Relaxed point defects in MgZn3O4 (Pmc21)

Each is one defect in a periodic cell, named by the atoms that it adds and removes. Nearby atoms may have rearranged, and its site needn't be the most stable one. Unless it was free, the lattice is the bulk crystal's, which may come from another functional.

One Zn vacancy (Mg24O96Zn71, charge -1, atomic moments summing to 0.9 μB), relaxed in r2SCAN+rVV10:
191
Lattice="0 0 -10.3342 9.7194 0 -5.1671 0 -22.3957 0" pbc="T T T"
O 9.713 -14.962 -13.559
O 6.47 -14.938 -13.554
O 8.076 -12.129 -13.571
O 9.706 -9.313 -13.561
O 6.477 -20.558 -13.492
O 8.095 -17.748 -13.525
O 6.473 -9.325 -13.544
O 8.091 -6.518 -13.523
O 6.471 -3.713 -13.486
O 9.713 -3.713 -13.492
O 8.096 -0.928 -13.463
Zn 6.459 -13.056 -12.955
Zn 8.105 -10.269 -12.955
Mg 4.858 -21.451 -12.859
Mg 8.098 -21.45 -12.859
Zn 6.474 -18.666 -12.904
Zn 9.713 -18.665 -12.895
Zn 8.092 -15.861 -12.942
Zn 6.477 -7.47 -12.917
Zn 9.718 -7.467 -12.936
Zn 4.851 -4.677 -12.905
Zn 8.092 -4.667 -12.901
Mg 6.475 -1.863 -12.87
Mg 9.718 -1.863 -12.873
O 1.627 -15.894 -10.96
O 4.866 -15.886 -10.956
O 8.092 -15.867 -10.966
O 3.374 -13.144 -11.048
O 6.488 -13.059 -10.983
O 9.699 -13.079 -11.034
O 4.88 -10.254 -10.97
O 8.102 -10.25 -10.982
O 1.626 -10.098 -11.046
O 1.621 -21.472 -10.883
O 4.861 -21.473 -10.883
O 8.101 -21.47 -10.884
O 3.243 -18.69 -10.922
O 6.483 -18.687 -10.924
O 6.487 -7.452 -10.945
O 3.257 -7.444 -10.945
O 1.617 -4.656 -10.921
O 4.86 -4.648 -10.924
O 8.096 -4.647 -10.919
O 3.239 -1.842 -10.9
O 6.479 -1.841 -10.899
Zn 3.228 -14.906 -10.363
Zn 6.471 -14.917 -10.36
Zn 4.832 -12.133 -10.374
Zn 8.114 -12.131 -10.394
Zn 3.23 -9.368 -10.362
Mg 0.001 -20.534 -10.291
Mg 3.241 -20.532 -10.293
Mg 6.48 -20.531 -10.296
Zn 1.622 -17.733 -10.328
Zn 4.863 -17.727 -10.336
Zn 8.099 -17.717 -10.337
Zn 6.486 -9.334 -10.348
Zn 1.616 -6.556 -10.345
Zn 4.867 -6.532 -10.333
Zn 8.107 -6.532 -10.332
Zn -0.001 -3.725 -10.307
Zn 3.236 -3.729 -10.304
Zn 6.476 -3.724 -10.297
Mg 1.619 -0.944 -10.273
Mg 4.859 -0.944 -10.272
Mg 8.098 -0.941 -10.272
O 4.863 -17.749 -8.355
O 8.101 -17.738 -8.358
O 3.249 -14.96 -8.386
O 6.489 -14.932 -8.383
O 4.891 -12.132 -8.398
O 8.114 -12.121 -8.426
O 3.257 -9.314 -8.384
O 6.486 -9.321 -8.375
O 1.619 -6.523 -8.366
O 4.865 -6.522 -8.357
O 8.108 -6.528 -8.358
O 0 -20.557 -8.32
O 3.24 -20.558 -8.322
O 6.481 -20.558 -8.325
O 1.617 -17.75 -8.348
O 3.237 -3.716 -8.323
O 6.479 -3.714 -8.318
O 9.718 -3.716 -8.325
O 1.619 -0.927 -8.297
O 4.858 -0.928 -8.296
O 8.099 -0.928 -8.296
O 1.629 -12.134 -8.245
Zn 0.017 -13.057 -7.881
Zn 1.622 -10.283 -7.857
Zn 1.62 -15.856 -7.77
Zn 4.871 -15.862 -7.771
Zn 8.116 -15.846 -7.768
Zn 3.236 -13.056 -7.85
Zn 6.513 -13.053 -7.78
Zn 4.864 -10.272 -7.787
Zn 8.113 -10.268 -7.782
Zn 3.24 -7.466 -7.761
Zn 6.484 -7.466 -7.75
Mg 1.62 -21.45 -7.691
Mg 4.861 -21.45 -7.692
Mg 8.1 -21.451 -7.691
Zn 3.242 -18.666 -7.732
Zn 6.485 -18.667 -7.737
Zn 9.717 -18.664 -7.73
Zn 1.613 -4.674 -7.742
Zn 4.858 -4.672 -7.735
Zn 8.1 -4.675 -7.734
Mg 3.238 -1.866 -7.705
Mg 6.478 -1.863 -7.703
O 9.579 -13.15 -5.874
O 3.242 -18.679 -5.752
O 6.482 -18.689 -5.758
O 1.625 -15.873 -5.796
O 4.873 -15.871 -5.795
O 8.101 -15.886 -5.795
O 3.262 -13.084 -5.84
O 6.471 -13.055 -5.807
O 4.858 -10.258 -5.811
O 1.621 -10.234 -5.844
O 8.081 -10.246 -5.808
O 0 -7.446 -5.794
O 3.237 -7.449 -5.788
O 6.469 -7.449 -5.778
O 9.696 -7.439 -5.783
O 1.617 -4.653 -5.759
O 4.854 -4.652 -5.754
O 8.091 -4.642 -5.753
O 1.62 -21.468 -5.715
O 4.858 -21.471 -5.717
O 8.1 -21.472 -5.716
O -0.001 -18.681 -5.749
O -0.001 -1.838 -5.735
O 3.238 -1.84 -5.734
O 6.476 -1.84 -5.732
O 9.717 -1.838 -5.734
Zn 1.617 -12.133 -5.321
Zn 1.62 -17.72 -5.165
Zn 4.869 -17.721 -5.173
Zn 8.104 -17.728 -5.171
Zn 0.002 -14.917 -5.212
Zn 3.248 -14.923 -5.198
Zn 6.497 -14.918 -5.199
Zn 4.845 -12.134 -5.209
Zn 8.133 -12.122 -5.214
Zn 0.014 -9.333 -5.209
Zn 3.23 -9.338 -5.205
Zn 6.471 -9.332 -5.183
Zn 1.618 -6.537 -5.162
Zn 4.849 -6.534 -5.157
Zn 8.092 -6.527 -5.164
Mg 0 -20.527 -5.125
Mg 3.241 -20.525 -5.127
Mg 6.479 -20.532 -5.128
Zn 0.001 -3.722 -5.138
Zn 3.234 -3.725 -5.136
Zn 6.471 -3.723 -5.131
Mg 1.619 -0.94 -5.106
Mg 4.857 -0.942 -5.105
Mg 8.097 -0.943 -5.105
O 1.606 -12.138 -3.333
O 0 -20.556 -3.155
O 3.24 -20.556 -3.157
O 1.618 -17.744 -3.185
O 4.858 -17.737 -3.191
O 0.007 -14.934 -3.244
O 3.228 -14.934 -3.23
O 4.841 -12.129 -3.24
O 0.001 -9.333 -3.244
O 3.238 -9.34 -3.238
O 1.624 -6.534 -3.19
O 4.853 -6.531 -3.186
O 3.232 -3.718 -3.156
O 1.618 -0.926 -3.13
O 4.854 -0.928 -3.129
Zn 3.241 -18.664 -2.569
Zn 1.615 -15.852 -2.6
Zn 4.84 -15.846 -2.593
Zn 0.033 -13.041 -2.593
Zn 3.184 -13.033 -2.604
Zn 1.62 -10.322 -2.596
Zn 4.851 -10.27 -2.607
Zn 0.01 -7.495 -2.584
Zn 3.238 -7.499 -2.579
Zn 1.614 -4.682 -2.567
Mg 1.62 -21.45 -2.525
Mg 0 -1.866 -2.538
Mg 3.236 -1.868 -2.537
O 0.002 -18.691 -0.585
Zn 0.028 -14.911 -0.036
Zn 0.02 -9.363 -0.039

One interstitial O atom (Mg24O97Zn72, charge -2), loosely relaxed in r2SCAN+rVV10:
193
Lattice="0 0 -10.3342 9.7194 0 -5.1671 0 -22.3957 0" pbc="T T T"
Zn 9.718 -9.324 -15.462
O 6.481 -20.532 -13.669
O 8.08 -0.93 -13.672
O 6.476 -3.742 -13.595
O 8.111 -17.732 -13.489
O 6.478 -14.931 -13.49
O 9.717 -14.925 -13.492
O 8.094 -12.135 -13.481
O 6.48 -9.34 -13.482
O 9.708 -9.344 -13.489
O 8.092 -6.543 -13.522
O 9.692 -3.74 -13.481
Mg 8.096 -21.466 -13.024
Mg 6.483 -1.844 -13.03
Zn 6.48 -18.74 -12.917
Zn 4.855 -15.882 -12.89
Zn 8.098 -15.884 -12.884
Zn 6.477 -13.077 -12.874
Zn 4.863 -10.269 -12.873
Zn 8.096 -10.27 -12.87
Zn 6.482 -7.458 -12.89
Zn 9.692 -7.468 -12.886
Zn 4.894 -4.658 -12.906
Zn 8.06 -4.657 -12.914
Mg 9.623 -1.837 -12.924
O 4.804 -21.426 -11.074
O 8.162 -21.424 -11.083
O 6.485 -1.921 -11.09
O 1.615 -21.464 -10.97
O 3.227 -18.654 -10.953
O 6.476 -18.742 -10.937
O 1.618 -15.854 -10.928
O 4.862 -15.866 -10.919
O 8.084 -15.869 -10.914
O 3.24 -13.065 -10.906
O 6.478 -13.069 -10.901
O 9.715 -13.066 -10.904
O 1.622 -10.262 -10.895
O 4.863 -10.273 -10.899
O 8.094 -10.273 -10.895
O 3.254 -7.485 -10.911
O 6.481 -7.479 -10.916
O 9.709 -7.483 -10.913
O 1.652 -4.684 -10.92
O 4.858 -4.692 -10.933
O 8.099 -4.689 -10.939
O 3.326 -1.819 -10.946
O 9.639 -1.818 -10.944
Mg 3.243 -20.538 -10.394
Zn 6.477 -3.692 -10.363
Zn 4.883 -17.782 -10.345
Zn 8.07 -17.786 -10.344
Zn 1.614 -17.746 -10.338
Zn 3.245 -14.954 -10.308
Zn 6.472 -14.953 -10.288
Zn 9.703 -14.957 -10.31
Zn 0.017 -14.926 -10.297
Zn 1.628 -12.13 -10.29
Zn 4.86 -12.142 -10.292
Zn 8.097 -12.143 -10.287
Zn 3.246 -9.334 -10.288
Zn 6.477 -9.329 -10.286
Zn 9.709 -9.331 -10.282
Zn 1.636 -6.529 -10.311
Zn 4.865 -6.523 -10.297
Zn 8.098 -6.519 -10.301
Zn 0.025 -3.742 -10.292
Zn 3.267 -3.661 -10.334
Zn 9.695 -3.665 -10.342
Mg 1.697 -0.927 -10.3
Mg 6.485 -20.686 -10.222
Mg 4.992 -0.864 -10.21
Mg 7.976 -0.861 -10.206
O 6.487 -22.39 -9.17
O 3.281 -20.572 -8.419
O 9.682 -20.571 -8.42
O 0.033 -20.544 -8.435
O 1.637 -17.74 -8.36
O 4.808 -17.614 -8.376
O 8.152 -17.618 -8.374
O 3.168 -3.817 -8.359
O 6.483 -3.685 -8.381
O 3.199 -14.886 -8.337
O 6.473 -14.893 -8.316
O 1.606 -12.11 -8.318
O 4.851 -12.118 -8.318
O 8.103 -12.12 -8.315
O 3.237 -9.331 -8.314
O 6.477 -9.327 -8.312
O 9.716 -9.33 -8.312
O 1.6 -6.587 -8.34
O 4.859 -6.523 -8.327
O 8.096 -6.523 -8.33
O 1.535 -0.953 -8.338
O 6.479 -20.196 -8.196
O 4.583 -1.106 -8.194
O 8.38 -1.109 -8.17
Mg 4.997 -21.544 -7.897
Mg 7.965 -21.545 -7.897
Mg 6.482 -1.696 -7.898
Mg 1.65 -21.479 -7.782
Zn 0.018 -18.715 -7.763
Zn 3.29 -18.727 -7.792
Zn 9.678 -18.725 -7.793
Zn 4.866 -4.595 -7.773
Zn 8.103 -4.594 -7.778
Zn 6.477 -18.419 -7.681
Zn 1.615 -15.898 -7.736
Zn 4.823 -15.801 -7.718
Zn 8.118 -15.804 -7.713
Zn -0.001 -13.068 -7.709
Zn 3.225 -13.043 -7.707
Zn 6.475 -13.041 -7.703
Zn 4.857 -10.252 -7.702
Zn 8.098 -10.253 -7.704
Zn 1.613 -10.245 -7.698
Zn 3.246 -7.443 -7.716
Zn 6.477 -7.436 -7.723
Zn 9.708 -7.443 -7.721
Zn 1.565 -4.715 -7.729
Mg 3.047 -1.982 -7.673
O 4.867 -21.458 -5.87
O 8.098 -21.454 -5.872
O 6.48 -1.841 -5.876
O 1.633 -21.461 -5.803
O 0.009 -18.655 -5.784
O 3.243 -18.658 -5.8
O 9.717 -18.661 -5.8
O 1.614 -15.852 -5.759
O 1.596 -4.684 -5.753
O 4.848 -4.667 -5.786
O 8.116 -4.662 -5.789
O 6.48 -18.547 -5.701
O 4.841 -15.822 -5.745
O 8.109 -15.825 -5.74
O 6.478 -13.054 -5.732
O 3.231 -13.048 -5.735
O 1.615 -10.26 -5.726
O 4.86 -10.266 -5.73
O 8.096 -10.265 -5.73
O 3.242 -7.471 -5.744
O 6.484 -7.474 -5.749
O 3.136 -1.903 -5.718
Mg 6.483 -20.496 -5.338
Zn 6.481 -3.669 -5.251
Mg 4.825 -0.946 -5.323
Mg 8.145 -0.947 -5.34
Mg 3.266 -20.551 -5.243
Mg 9.7 -20.553 -5.242
Mg 0.002 -20.541 -5.228
Zn 1.624 -17.746 -5.173
Zn 4.867 -6.508 -5.158
Zn 8.103 -6.504 -5.165
Zn 4.827 -17.711 -5.136
Zn 8.135 -17.716 -5.131
Zn 3.217 -14.925 -5.129
Zn 6.475 -14.939 -5.128
Zn 1.607 -12.131 -5.123
Zn 4.856 -12.134 -5.121
Zn 8.099 -12.134 -5.119
Zn 3.24 -9.325 -5.125
Zn 6.477 -9.325 -5.12
Zn 1.61 -6.53 -5.145
Zn 3.224 -3.742 -5.123
Mg 1.552 -0.926 -5.139
O 3.214 -20.546 -3.268
O 4.883 -0.926 -3.328
O 1.61 -17.741 -3.194
O 4.852 -17.73 -3.16
O 0.025 -14.89 -3.171
O 3.233 -14.926 -3.156
O 1.627 -12.112 -3.152
O 3.246 -9.346 -3.152
O 1.638 -6.589 -3.173
O 4.868 -6.544 -3.182
O 0.077 -3.817 -3.2
O 1.713 -0.953 -3.177
O 4.86 -12.135 -3.149
O 3.266 -3.74 -3.146
Mg 4.87 -21.462 -2.681
Mg 1.593 -21.481 -2.615
Zn 3.231 -18.716 -2.598
Zn 1.612 -15.899 -2.57
Zn 1.674 -4.716 -2.562
Mg 3.341 -1.839 -2.588
Zn 3.236 -13.068 -2.544
Zn 0.013 -13.047 -2.538
Zn 1.618 -10.248 -2.532
Zn 3.267 -7.469 -2.548
Mg 0.205 -1.985 -2.506
O 0.004 -13.048 -0.567
O 0.005 -7.471 -0.581
O 0.118 -1.906 -0.551

One interstitial O atom (Mg24O97Zn72, charge -1, atomic moments summing to 0.9 μB), relaxed in r2SCAN+rVV10:
193
Lattice="0 0 -10.3342 9.7194 0 -5.1671 0 -22.3957 0" pbc="T T T"
Zn 9.716 -9.322 -15.471
O 6.485 -20.539 -13.619
O 8.086 -0.928 -13.591
O 8.113 -17.738 -13.513
O 6.475 -14.937 -13.515
O 9.715 -14.929 -13.511
O 8.09 -12.132 -13.502
O 6.477 -9.336 -13.493
O 9.706 -9.339 -13.498
O 8.09 -6.531 -13.518
O 6.48 -3.711 -13.527
O 9.702 -3.73 -13.48
Mg 8.11 -21.456 -12.989
Zn 6.484 -18.714 -12.93
Zn 4.853 -15.877 -12.911
Zn 8.095 -15.875 -12.908
Zn 6.474 -13.073 -12.898
Zn 9.712 -13.062 -12.897
Zn 4.861 -10.271 -12.884
Zn 8.093 -10.267 -12.881
Zn 6.48 -7.46 -12.895
Zn 9.694 -7.467 -12.892
Zn 4.887 -4.661 -12.895
Zn 8.075 -4.659 -12.904
Mg 6.485 -1.835 -12.933
Mg 9.659 -1.848 -12.905
O 1.615 -21.465 -10.959
O 4.809 -21.415 -11.045
O 8.164 -21.414 -11.048
O 3.231 -18.657 -10.953
O 6.485 -18.699 -10.951
O 6.486 -1.843 -10.96
O 1.61 -15.864 -10.945
O 4.854 -15.863 -10.938
O 8.09 -15.862 -10.936
O 3.233 -13.066 -10.928
O 6.472 -13.067 -10.923
O 9.714 -13.061 -10.925
O 1.62 -10.258 -10.908
O 4.859 -10.27 -10.91
O 8.092 -10.266 -10.907
O 3.251 -7.472 -10.915
O 6.479 -7.468 -10.921
O 9.708 -7.469 -10.919
O 1.646 -4.667 -10.918
O 4.864 -4.664 -10.919
O 8.093 -4.662 -10.926
O 3.308 -1.813 -10.928
O 9.663 -1.813 -10.931
Mg 3.232 -20.528 -10.378
Zn 4.875 -17.754 -10.361
Zn 8.097 -17.753 -10.361
Zn 1.608 -17.742 -10.352
Mg 6.487 -20.602 -10.323
Zn 0.003 -14.928 -10.317
Zn 3.231 -14.941 -10.33
Zn 6.471 -14.941 -10.317
Zn 9.714 -14.939 -10.335
Zn 1.619 -12.129 -10.313
Zn 4.851 -12.139 -10.309
Zn 8.093 -12.137 -10.308
Zn 3.243 -9.33 -10.295
Zn 6.474 -9.327 -10.297
Zn 9.71 -9.327 -10.297
Zn 1.63 -6.526 -10.317
Zn 4.863 -6.517 -10.303
Zn 8.095 -6.514 -10.309
Zn 0.02 -3.737 -10.291
Zn 3.259 -3.671 -10.316
Zn 6.478 -3.685 -10.332
Zn 9.699 -3.671 -10.326
Mg 1.672 -0.932 -10.3
Mg 4.934 -0.844 -10.213
Mg 8.038 -0.843 -10.215
O 6.489 -22.183 -9.06
O 3.282 -20.585 -8.402
O 9.689 -20.585 -8.402
O 0.033 -20.548 -8.421
O 1.637 -17.748 -8.371
O 4.825 -17.664 -8.382
O 8.141 -17.662 -8.382
O 3.209 -14.906 -8.357
O 6.48 -3.721 -8.351
O 6.483 -20.242 -8.253
O 6.475 -14.918 -8.341
O 1.606 -12.118 -8.339
O 4.849 -12.128 -8.335
O 8.099 -12.128 -8.334
O 3.236 -9.335 -8.323
O 6.477 -9.333 -8.324
O 9.715 -9.331 -8.325
O 1.601 -6.573 -8.344
O 4.857 -6.532 -8.332
O 8.097 -6.529 -8.337
O 3.184 -3.804 -8.343
O 1.568 -0.952 -8.333
O 4.668 -1.121 -8.229
O 8.304 -1.123 -8.231
Mg 4.942 -21.551 -7.834
Mg 8.03 -21.552 -7.835
Mg 1.643 -21.479 -7.769
Zn 0.019 -18.706 -7.766
Zn 3.27 -18.724 -7.791
Zn 9.695 -18.724 -7.791
Zn 1.613 -15.89 -7.756
Zn 4.857 -4.635 -7.75
Zn 8.107 -4.632 -7.754
Mg 6.486 -1.806 -7.799
Zn 6.483 -18.421 -7.697
Zn 4.828 -15.818 -7.746
Zn 8.12 -15.816 -7.74
Zn 6.474 -13.051 -7.732
Zn 3.223 -13.05 -7.728
Zn 1.61 -10.252 -7.713
Zn 4.857 -10.261 -7.716
Zn 8.097 -10.259 -7.716
Zn 3.24 -7.454 -7.724
Zn 6.478 -7.451 -7.731
Zn 9.712 -7.452 -7.726
Zn 1.575 -4.712 -7.724
Mg 3.097 -1.972 -7.675
O 1.638 -21.467 -5.792
O 4.876 -21.474 -5.837
O 8.095 -21.473 -5.837
O 0.019 -18.658 -5.786
O 3.25 -18.677 -5.805
O 9.711 -18.676 -5.803
O 1.618 -15.861 -5.779
O 4.848 -15.854 -5.77
O 8.1 -15.852 -5.766
O 3.232 -13.062 -5.756
O 6.473 -13.064 -5.758
O 9.715 -13.058 -5.754
O 3.238 -7.466 -5.751
O 6.48 -7.469 -5.755
O 4.853 -4.662 -5.763
O 8.108 -4.653 -5.765
O 6.486 -1.851 -5.813
O 6.478 -18.614 -5.748
O 1.614 -10.258 -5.741
O 4.857 -10.267 -5.743
O 8.095 -10.263 -5.742
O 1.6 -4.667 -5.747
O 3.174 -1.885 -5.718
Mg 6.485 -20.525 -5.265
Mg 3.265 -20.553 -5.225
Mg 9.706 -20.553 -5.225
Mg 0.022 -20.529 -5.211
Zn 1.64 -17.737 -5.185
Zn 8.121 -17.727 -5.154
Zn 3.227 -14.932 -5.151
Zn 6.472 -14.938 -5.153
Zn 4.861 -6.52 -5.154
Zn 8.098 -6.513 -5.161
Zn 6.476 -3.694 -5.181
Mg 4.844 -0.957 -5.24
Mg 8.128 -0.956 -5.241
Zn 4.835 -17.727 -5.15
Zn 1.612 -12.129 -5.146
Zn 4.852 -12.136 -5.141
Zn 8.093 -12.132 -5.141
Zn 3.238 -9.327 -5.133
Zn 6.474 -9.327 -5.131
Zn 1.611 -6.527 -5.149
Zn 3.228 -3.739 -5.12
Mg 1.579 -0.933 -5.133
O 3.22 -20.549 -3.254
O 4.885 -0.927 -3.256
O 1.612 -17.752 -3.204
O 4.856 -17.739 -3.178
O 0.019 -14.907 -3.193
O 3.232 -14.936 -3.178
O 1.62 -12.119 -3.172
O 4.856 -12.137 -3.168
O 3.244 -9.343 -3.16
O 1.635 -6.574 -3.176
O 4.866 -6.533 -3.177
O 0.06 -3.803 -3.183
O 1.685 -0.953 -3.165
O 3.264 -3.73 -3.142
Mg 4.862 -21.456 -2.654
Mg 1.609 -21.479 -2.601
Zn 3.235 -18.708 -2.598
Zn 1.612 -15.894 -2.588
Zn 0.005 -13.052 -2.559
Zn 3.232 -13.068 -2.567
Zn 3.262 -7.471 -2.553
Zn 1.669 -4.71 -2.562
Mg 3.313 -1.848 -2.569
Zn 1.616 -10.253 -2.546
Mg 0.155 -1.973 -2.511
O 0.002 -7.462 -0.586
O 0.078 -1.884 -0.554

One interstitial Mg atom (Mg25O96Zn72, charge +2), loosely relaxed in r2SCAN+rVV10:
193
Lattice="0 0 -10.3342 9.7194 0 -5.1671 0 -22.3957 0" pbc="T T T"
O 8.098 -6.536 -13.58
O 6.477 -3.719 -13.574
O 9.71 -3.719 -13.574
O 8.099 -0.927 -13.55
O 6.482 -20.536 -13.536
O 8.104 -17.695 -13.517
O 6.51 -9.332 -13.54
O 9.697 -9.338 -13.534
O 6.481 -14.928 -13.398
O 8.101 -12.139 -13.413
Zn 8.093 -4.659 -12.979
Mg 6.481 -1.864 -12.953
Mg 9.717 -1.864 -12.954
Mg 8.102 -21.468 -12.925
Zn 6.475 -18.687 -12.932
Zn 6.484 -7.439 -12.949
Zn 9.711 -7.443 -12.949
Zn 4.831 -15.884 -12.827
Zn 8.102 -15.884 -12.796
Zn 6.494 -13.059 -12.777
Zn 9.705 -13.059 -12.772
Zn 8.101 -10.221 -12.848
O 4.852 -21.466 -10.954
O 6.455 -18.687 -10.95
O 4.844 -10.243 -10.987
O 3.227 -7.466 -10.99
O 6.477 -7.48 -10.978
O 9.716 -7.484 -10.976
O 1.613 -4.659 -11.005
O 4.856 -4.672 -10.996
O 8.096 -4.667 -10.998
O 3.237 -1.852 -10.98
O 6.479 -1.848 -10.981
O 8.101 -21.457 -10.949
O 1.62 -21.449 -10.945
O 3.246 -18.663 -10.927
O 1.635 -15.862 -10.894
O 4.886 -15.845 -10.854
O 3.174 -13.08 -10.94
O 1.591 -10.292 -10.938
O 8.098 -10.3 -10.878
O 8.1 -15.88 -10.81
O 6.45 -13.056 -10.797
Zn 8.104 -17.827 -10.402
Zn 4.767 -12.075 -10.393
Zn 3.222 -9.306 -10.363
Zn 1.612 -6.508 -10.389
Zn 4.854 -6.525 -10.384
Zn 8.098 -6.518 -10.389
Zn 3.235 -3.728 -10.385
Zn 6.476 -3.723 -10.388
Zn 9.716 -3.721 -10.388
Mg 4.856 -0.952 -10.358
Mg 1.62 -0.943 -10.356
Mg 8.1 -0.949 -10.358
Mg 6.471 -20.565 -10.345
Mg 3.244 -20.544 -10.34
Zn 1.636 -17.752 -10.311
Zn 4.862 -17.747 -10.308
Zn 3.252 -14.933 -10.283
Zn 1.553 -12.142 -10.33
Zn 6.465 -9.316 -10.344
Zn 6.487 -14.934 -10.218
Zn 9.712 -14.933 -10.22
Zn 8.098 -12.128 -10.234
Zn 0.097 -14.986 -10.149
O 6.465 -20.59 -8.371
O 0.002 -20.535 -8.368
O 3.246 -20.531 -8.364
O 8.099 -17.964 -8.412
O 1.538 -12.141 -8.36
O 4.657 -12.016 -8.416
O 6.487 -9.377 -8.368
O 9.712 -9.377 -8.362
O 3.201 -9.295 -8.395
O 8.097 -6.55 -8.416
O 1.598 -6.53 -8.417
O 4.863 -6.549 -8.412
O 3.231 -3.736 -8.405
O 6.476 -3.733 -8.407
O 9.713 -3.734 -8.408
O 4.852 -0.95 -8.382
O 8.099 -0.951 -8.384
O 1.621 -0.932 -8.382
O 1.633 -17.705 -8.336
O 4.885 -17.701 -8.325
O 3.267 -14.932 -8.308
O 0.005 -14.927 -8.227
O 6.604 -14.86 -8.183
O 9.599 -14.866 -8.183
O 8.097 -12.278 -8.199
Zn 8.101 -16.208 -7.864
Zn 6.194 -12.885 -7.88
Mg 1.624 -21.47 -7.761
Mg 4.846 -21.498 -7.752
Mg 8.101 -21.494 -7.761
Zn 0.016 -18.685 -7.764
Zn 1.607 -10.233 -7.782
Zn 6.482 -7.457 -7.801
Zn 9.708 -7.458 -7.796
Zn 3.222 -7.407 -7.791
Zn 1.604 -4.656 -7.809
Zn 4.855 -4.665 -7.816
Zn 8.094 -4.669 -7.814
Mg 3.234 -1.881 -7.784
Mg 6.477 -1.878 -7.786
Zn 6.42 -18.774 -7.717
Zn 3.249 -18.682 -7.744
Zn 1.657 -15.882 -7.657
Zn 4.893 -15.856 -7.692
Zn 3.139 -13.066 -7.738
Zn 8.099 -10.273 -7.727
Zn 4.809 -10.145 -7.737
Mg 8.101 -13.994 -6.86
O 1.633 -21.465 -5.787
O 4.864 -21.451 -5.778
O 8.102 -21.447 -5.787
O 0.027 -18.692 -5.785
O 3.235 -18.665 -5.761
O 9.71 -18.64 -5.753
O 8.103 -15.738 -5.822
O 3.31 -13.081 -5.775
O 6.591 -13.126 -5.833
O 9.609 -13.128 -5.828
O 4.879 -10.292 -5.777
O 8.095 -10.255 -5.766
O 1.635 -10.245 -5.811
O 3.248 -7.462 -5.822
O 6.481 -7.465 -5.83
O 9.715 -7.465 -5.826
O 1.617 -4.669 -5.829
O 4.86 -4.66 -5.836
O 8.096 -4.661 -5.833
O 3.245 -1.852 -5.813
O 0.002 -1.847 -5.815
O 6.482 -1.841 -5.814
O 6.491 -18.638 -5.747
O 4.847 -15.861 -5.725
O 1.596 -15.842 -5.685
O 0.032 -13.052 -5.623
Mg 0.012 -20.567 -5.178
Mg 3.241 -20.545 -5.171
Mg 6.485 -20.539 -5.171
Mg 9.717 -20.538 -5.172
Zn 1.618 -17.748 -5.15
Zn 8.104 -17.692 -5.159
Zn 1.721 -12.076 -5.221
Zn 4.929 -12.139 -5.162
Zn 0.012 -9.32 -5.171
Zn 3.254 -9.302 -5.193
Zn 6.474 -9.286 -5.173
Zn 9.713 -9.285 -5.166
Zn 1.618 -6.522 -5.221
Zn 4.867 -6.508 -5.22
Zn 8.099 -6.51 -5.218
Zn 3.238 -3.726 -5.217
Zn 6.478 -3.716 -5.221
Zn 9.714 -3.717 -5.221
Mg 1.625 -0.952 -5.192
Mg 4.861 -0.944 -5.188
Mg 8.1 -0.938 -5.191
Zn 4.841 -17.752 -5.142
Zn 3.23 -14.931 -5.112
Zn 6.389 -14.985 -4.986
Zn 8.101 -12.002 -4.997
O 0.018 -20.59 -3.204
O 3.238 -20.531 -3.196
O 1.6 -17.703 -3.166
O 4.854 -17.708 -3.167
O 4.942 -12.139 -3.193
O 1.818 -12.022 -3.242
O 3.276 -9.301 -3.225
O 1.609 -6.553 -3.248
O 4.874 -6.532 -3.248
O 3.237 -3.738 -3.237
O 1.627 -0.95 -3.216
O 4.857 -0.934 -3.214
O 3.219 -14.933 -3.138
Zn 0.276 -12.892 -2.716
Zn 1.612 -4.67 -2.651
Mg 1.638 -21.498 -2.585
Mg 4.86 -21.471 -2.594
Zn 0.064 -18.772 -2.558
Zn 3.237 -18.681 -2.576
Zn 3.343 -13.066 -2.568
Zn 1.668 -10.15 -2.563
Zn 4.882 -10.229 -2.625
Zn 3.251 -7.412 -2.625
Zn 4.863 -4.658 -2.643
Mg 0.002 -1.878 -2.619
Mg 3.244 -1.882 -2.617
Zn 1.593 -15.861 -2.527
O 0 -1.842 -0.647
